Relaxed surfaces of Na2La2CaV3O13 (P21/m)

Miller indices refer to the conventional cell with roughly a = 9.9 Å, b = 7.1 Å, c = 9.9 Å, beta = 120.0°. A slab's termination, or an adsorbate's site, needn't be the most stable one. Unless it was free, the lattice is the bulk crystal's, which may come from another functional.

A (010) slab (4 Ca, 8 La, 8 Na, 52 O and 12 V atoms, net moment 4 μB), relaxed in r2SCAN+U with the first 50 atoms held:
84
Lattice="9.8651 0 0 -4.8884 8.5742 0 0 0 29.9846" pbc="T T F"
O 2.818 0.782 9.647
O 7.92 1.994 9.636
O 4.208 5.811 9.64
Na -0.022 5.716 10.069
Na 4.999 2.858 10.187
O 0.769 2.763 10.615
O -2.944 6.581 10.62
O 2.159 7.792 10.608
La 2.394 0.119 11.936
O 9.717 0.092 11.936
O 6.114 1.492 11.936
Ca 8.54 2.235 11.936
O 3.186 2.638 11.936
V 1.671 3.378 11.936
O -1.43 4.549 11.936
O 5.592 4.527 11.936
O 1.768 5.09 11.936
V -2.861 5.466 11.936
La 3.803 6.354 11.936
O -0.335 7.701 11.936
V 1.233 8.392 11.936
O 0.769 2.763 13.256
O -2.944 6.581 13.251
O 2.159 7.792 13.263
Na 4.999 2.858 13.684
Na -0.022 5.716 13.803
O 2.818 0.782 14.224
O 7.92 1.994 14.236
O 4.208 5.811 14.231
V 3.743 0.182 15.551
O 5.311 0.873 15.551
La 1.174 2.22 15.551
V 7.838 3.108 15.551
O 3.208 3.485 15.551
O -0.615 4.047 15.551
O 6.406 4.025 15.551
V 3.306 5.196 15.551
O 1.79 5.936 15.551
Ca -3.563 6.339 15.551
O -1.138 7.082 15.551
O -4.741 8.482 15.551
La 2.583 8.455 15.551
O 2.818 0.782 16.879
O 7.92 1.994 16.867
O 4.208 5.811 16.872
Na -0.022 5.716 17.3
Na 4.999 2.858 17.418
O 0.769 2.763 17.847
O 2.159 7.792 17.84
O -2.944 6.581 17.851
O 2.719 0.817 7.026
O 7.856 1.917 7.049
Na -0.022 5.754 6.974
O 4.345 5.875 7.022
O 1.851 6.184 8.111
V 3.641 0.117 8.249
O -0.464 3.929 8.164
V 3.342 5.299 8.221
O -1.409 6.991 8.171
O 5.275 0.594 8.261
La 1.245 2.177 8.35
V 7.884 3.084 8.287
O 3.069 3.611 8.27
O 6.553 4.096 8.412
Ca 6.197 6.341 8.448
O -4.737 8.5 8.445
La 2.617 8.512 8.358
O 9.715 0.076 19.045
Ca -1.222 2.233 19.039
La 2.361 0.06 19.129
O -1.576 4.478 19.071
La 3.735 6.399 19.139
O 1.91 4.965 19.212
V -2.907 5.49 19.2
O -0.298 7.979 19.225
V 1.336 8.458 19.238
O 6.383 1.585 19.315
V 1.633 3.277 19.266
O 5.441 4.645 19.322
O 3.122 2.389 19.382
O -2.877 6.656 20.438
O 0.626 2.709 20.465
Na 4.997 2.821 20.513
O 2.259 7.76 20.461

A (010) slab with H added as an adsorbate (4 Ca, 1 H, 8 La, 8 Na, 52 O and 12 V atoms, net moment 3 μB), relaxed in r2SCAN+U with the first 25 atoms held:
85
Lattice="9.8651 0 0 -4.8884 8.5742 0 0 0 29.9846" pbc="T T F"
O 2.719 0.817 7.025
O 7.856 1.917 7.048
Na -0.022 5.754 6.972
O 4.345 5.875 7.02
O 1.851 6.184 8.11
V 3.641 0.117 8.248
O -0.464 3.929 8.163
V 3.342 5.299 8.22
O -1.409 6.991 8.169
O 5.275 0.594 8.26
La 1.245 2.177 8.348
V 7.884 3.084 8.286
O 3.069 3.611 8.269
O 6.553 4.096 8.411
Ca 6.197 6.341 8.447
O -4.737 8.5 8.444
La 2.617 8.512 8.357
O 2.818 0.782 9.646
O 7.92 1.994 9.634
O 4.208 5.811 9.639
Na -0.022 5.716 10.067
Na 4.999 2.858 10.186
O 0.769 2.763 10.614
O -2.944 6.581 10.619
O 2.159 7.792 10.607
O 5.585 4.459 11.778
O 1.818 5.104 11.766
La 2.419 0.088 11.905
O 9.762 0.137 11.902
V 1.666 3.411 11.927
V -2.904 5.423 11.891
La 3.852 6.375 11.899
O 6.208 1.497 11.995
Ca 8.566 2.227 11.976
O 3.147 2.584 11.992
O -1.441 4.553 11.951
V 1.317 8.391 12.006
O -0.27 7.713 12.088
O -3.139 6.534 13.188
O 0.72 3.003 13.295
O 2.339 7.832 13.275
Na 4.936 2.925 13.506
Na -0.14 5.679 13.653
O 4.116 5.383 14.076
O 2.507 0.67 14.241
O 8.283 1.749 14.517
O 6.417 3.869 15.054
O 1.571 5.806 15.14
O 5.196 0.604 15.21
V 3.606 0.022 15.427
V 3.056 5.084 15.39
Ca 6.108 6.122 15.396
O -1.41 6.925 15.442
La 1.003 2.123 15.566
V 7.716 2.949 15.623
O 2.984 3.411 15.755
La 2.504 8.26 15.788
O -0.76 3.843 16.005
O -4.647 8.316 15.99
O 3.742 6.065 16.628
O 2.97 0.69 16.876
O 7.225 1.963 16.955
Na 4.784 2.371 17.046
Na -0.614 5.748 17.291
O -3.034 5.812 17.62
O 1.223 7.329 17.718
H 9.275 0.64 17.87
O 0.522 1.97 17.969
O 3.914 8.428 18.203
O 4.629 4.177 18.565
La -3.223 8.195 18.627
V 6.075 4.998 18.959
La 3.084 6.14 18.989
O 5.504 1.171 19.125
Ca 7.73 1.869 19.239
V 0.511 8.042 19.154
O 1.712 4.252 19.346
O -1.081 7.454 19.284
V 1.015 2.685 19.498
O 7.049 3.939 19.788
O 5.452 6.373 19.829
O 2.162 1.51 20.022
Na 4.128 2.573 20.167
O 1.605 7.473 20.309
O -0.335 2.578 20.446

A (010) slab with H added as an adsorbate (4 Ca, 1 H, 8 La, 8 Na, 52 O and 12 V atoms, net moment 3 μB), relaxed in r2SCAN+U with the first 25 atoms held:
85
Lattice="9.8651 0 0 -4.8884 8.5742 0 0 0 29.9846" pbc="T T F"
O 2.719 0.817 7.025
O 7.856 1.917 7.048
Na -0.022 5.754 6.972
O 4.345 5.875 7.02
O 1.851 6.184 8.11
V 3.641 0.117 8.248
O -0.464 3.929 8.163
V 3.342 5.299 8.22
O -1.409 6.991 8.169
O 5.275 0.594 8.26
La 1.245 2.177 8.348
V 7.884 3.084 8.286
O 3.069 3.611 8.269
O 6.553 4.096 8.411
Ca 6.197 6.341 8.447
O -4.737 8.5 8.444
La 2.617 8.512 8.357
O 2.818 0.782 9.646
O 7.92 1.994 9.634
O 4.208 5.811 9.639
Na -0.022 5.716 10.067
Na 4.999 2.858 10.186
O 0.769 2.763 10.614
O -2.944 6.581 10.619
O 2.159 7.792 10.607
O 5.582 4.462 11.769
O 1.829 5.1 11.761
La 2.428 0.082 11.908
O 9.772 0.134 11.896
V 1.665 3.41 11.929
O -1.439 4.543 11.93
V -2.901 5.416 11.885
La 3.856 6.377 11.896
O 6.214 1.5 11.997
Ca 8.573 2.22 11.967
O 3.142 2.576 11.999
V 1.325 8.394 12.01
O -0.261 7.713 12.099
O -3.113 6.522 13.189
O 0.71 3.01 13.294
O 2.359 7.847 13.272
Na 4.933 2.932 13.486
Na -0.183 5.647 13.687
O 4.128 5.37 14.068
O 2.499 0.659 14.248
O 8.329 1.7 14.585
O 6.465 3.861 14.959
O 1.574 5.84 15.109
O 5.19 0.593 15.203
V 3.596 0.021 15.438
V 3.049 5.101 15.374
Ca 6.115 6.092 15.394
O -1.428 6.925 15.487
La 0.993 2.119 15.568
V 7.72 2.948 15.624
O 2.961 3.436 15.758
La 2.456 8.262 15.809
O -0.762 3.85 16.005
O -4.479 8.275 16.097
O 3.735 6.091 16.607
O 2.978 0.726 16.876
O 7.157 2.019 16.963
Na 4.743 2.376 17.07
Na -0.653 5.72 17.342
O -3.062 5.738 17.626
O 1.178 7.323 17.71
H 9.209 0.642 17.858
O 0.465 1.958 17.95
O 3.815 8.446 18.184
O 4.563 4.172 18.577
La -3.28 8.19 18.569
V 6.015 4.983 18.976
La 3.031 6.134 18.976
O 5.464 1.151 19.139
V 0.456 8.023 19.148
Ca 7.679 1.879 19.241
O -1.14 7.438 19.242
O 1.632 4.263 19.291
V 0.97 2.682 19.471
O 5.391 6.388 19.799
O 6.949 3.923 19.85
O 2.128 1.517 19.983
Na 4.102 2.557 20.186
O 1.529 7.428 20.307
O -0.373 2.573 20.431

A (010) slab (4 Ca, 8 La, 8 Na, 52 O and 12 V atoms, net moment 4 μB), relaxed in r2SCAN+U with the first 25 atoms held:
84
Lattice="9.8651 0 0 -4.8884 8.5742 0 0 0 29.9846" pbc="T T F"
O 2.719 0.817 7.025
O 7.856 1.917 7.048
Na -0.022 5.754 6.972
O 4.345 5.875 7.02
O 1.851 6.184 8.11
V 3.641 0.117 8.248
O -0.464 3.929 8.163
V 3.342 5.299 8.22
O -1.409 6.991 8.169
O 5.275 0.594 8.26
La 1.245 2.177 8.348
V 7.884 3.084 8.286
O 3.069 3.611 8.269
O 6.553 4.096 8.411
Ca 6.197 6.341 8.447
O -4.737 8.5 8.444
La 2.617 8.512 8.357
O 2.818 0.782 9.646
O 7.92 1.994 9.634
O 4.208 5.811 9.639
Na -0.022 5.716 10.067
Na 4.999 2.858 10.186
O 0.769 2.763 10.614
O -2.944 6.581 10.619
O 2.159 7.792 10.607
O 5.582 4.462 11.77
O 1.803 5.104 11.792
La 2.408 0.096 11.896
O 9.751 0.132 11.885
V 1.666 3.407 11.933
V -2.911 5.429 11.896
La 3.848 6.365 11.905
O 6.221 1.498 12.002
Ca 8.572 2.231 11.974
O 3.156 2.596 11.97
O -1.444 4.565 11.972
V 1.32 8.392 12.008
O -0.27 7.723 12.086
O -3.181 6.557 13.174
O 0.741 2.968 13.303
O 2.34 7.82 13.275
Na 4.931 2.925 13.48
Na -0.108 5.694 13.643
O 4.094 5.366 14.099
O 2.54 0.696 14.214
O 8.332 1.726 14.518
O 6.48 3.876 14.943
O 5.212 0.568 15.223
O 1.565 5.825 15.187
V 3.609 0.025 15.407
V 3.035 5.064 15.421
Ca 6.077 6.103 15.364
O -1.44 6.929 15.431
La 0.972 2.048 15.598
V 7.726 2.941 15.59
O 2.93 3.399 15.792
La 2.559 8.252 15.783
O -0.749 3.8 16.046
O -4.629 8.281 16.049
O 3.755 5.992 16.682
O 2.954 0.719 16.844
O 7.161 1.963 16.896
Na 4.79 2.296 17.039
Na -0.618 5.758 17.237
O -3.055 5.725 17.547
O 1.383 7.281 17.74
O 4.059 8.431 18.04
O 0.416 1.879 18.084
La -3.275 8.099 18.487
O 4.679 4.02 18.574
V 6.105 4.906 18.906
La 3.07 5.923 19.037
Ca 7.874 1.856 19.103
O -1.028 7.398 19.108
O 5.653 1.06 19.211
V 0.584 7.938 19.161
O 1.842 4.023 19.518
V 1.023 2.503 19.624
O 7.182 3.926 19.696
O 5.433 6.278 19.757
O 2.133 1.272 20.054
Na 4.105 2.386 20.14
O 1.572 7.225 20.336
O -0.312 2.438 20.587
